Relaxed crystal structures

CsCuBeS2 (Cmme), relaxed in r2SCAN:
{"group": "Cmme", "cell": {"a": 5.563, "b": 13.449, "c": 6.009}, "sites": [["Cs", "4g", 0, 0.25, 0.2378], ["Cu", "4c", 0, 0, 0], ["Be", "4b", 0.25, 0, 0.5], ["S", "8m", 0, 0.0853, 0.6948]]}

CuB3As2S2 (Pmn21), relaxed in r2SCAN:
{"group": "Pmn2_1", "cell": {"a": 6.83, "b": 5.851, "c": 5.615}, "sites": [["Cu", "2a", 0, 0.8541, 0], ["B", "2a", 0, 0.1784, 0.4862], ["B", "4b", 0.2471, 0.3368, 0.9787], ["S", "2a", 0, 0.8565, 0.3888], ["S", "2a", 0, 0.199, 0.8403], ["As", "4b", 0.2389, 0.3382, 0.3473]]}

Cu2B2S3 (Cmcm), relaxed in r2SCAN:
{"group": "Cmcm", "cell": {"a": 3.123, "b": 12.838, "c": 9.451}, "sites": [["Cu", "8f", 0, 0.1967, 0.126], ["B", "8f", 0, 0.9594, 0.0742], ["S", "4c", 0, 0.0373, 0.25], ["S", "8f", 0, 0.3658, 0.0641]]}
